Relaxed structures from a DFT study of the gas-phase ligand exchange Pt(CH3)3Cp + BH3 → PtH(CH3)2Cp + BH2CH3

They can include metastable forms and fragments. Learned potentials proposed many of the starting structures.

The reactants' complex (1 B, 8 C, 17 H and 1 Pt atoms, singlet), relaxed in ωB97X-D3(BJ):
27
pbc="F F F"
Pt 0.396 0.173 0.24
C 0.717 0.055 2.27
H 1.753 0.319 2.525
H 0.523 -0.964 2.643
H 0.047 0.753 2.798
C 0.928 2.123 0.365
H 1.484 2.412 -0.537
H -0.014 2.69 0.413
H 1.531 2.328 1.259
C 2.373 -0.213 0.008
H 2.54 -1.247 0.348
H 3.003 0.466 0.599
H 2.63 -0.124 -1.056
C -2.214 0.098 -0.353
H -2.745 1.046 -0.462
C -1.749 -0.729 -1.503
H -2.518 -0.981 -2.249
C -1.102 -1.889 -0.835
H -0.626 -2.71 -1.376
C -1.157 -1.754 0.53
H -0.762 -2.452 1.268
C -1.869 -0.499 0.836
H -2.095 -0.132 1.838
B -0.559 0.128 -2.282
H 0.019 -0.55 -3.105
H -0.959 1.201 -2.675
H 0.424 0.452 -1.507
